Relaxed point defects in ZrIr3B4 (P63/m)

Each is one defect in a periodic cell, named by the atoms that it adds and removes. Nearby atoms may have rearranged, and its site needn't be the most stable one. Unless it was free, the lattice is the bulk crystal's, which may come from another functional.

One interstitial H atom (B16HIr12Zr4), relaxed in PBEsol with the lattice free:
33
Lattice="0 0 -7.0754 -7.5401 -0.0029 0 -3.7675 6.5416 0" pbc="T T T"
B -4.388 0.308 -6.203
Ir -2.232 0.447 -6.192
Ir -6.066 1.651 -6.196
B -1.908 2.564 -6.207
B -5.128 3.576 -6.237
Zr -7.572 4.339 -6.199
Ir -3.108 4.36 -6.223
B -0.026 0.042 -5.298
Ir -8.286 2.131 -4.426
Zr -3.807 2.13 -4.426
B -6.281 2.875 -4.426
B -9.406 3.959 -4.426
H -3.563 4.245 -4.426
Ir -5.349 4.8 -4.426
Ir -9.124 6.073 -4.426
B -6.972 6.183 -4.426
B -0.026 0.042 -3.553
Ir -2.232 0.447 -2.66
Ir -6.066 1.651 -2.656
Zr -7.572 4.339 -2.652
B -4.388 0.308 -2.649
B -1.908 2.564 -2.644
B -5.128 3.576 -2.614
Ir -3.108 4.36 -2.628
B -3.81 6.52 -1.774
Ir -8.259 2.127 -0.888
Zr -3.796 2.143 -0.888
B -6.255 2.903 -0.888
B -9.445 3.916 -0.888
Ir -5.304 4.851 -0.888
Ir -9.123 6.043 -0.888
B -6.974 6.194 -0.888
B -3.81 6.52 -0.002
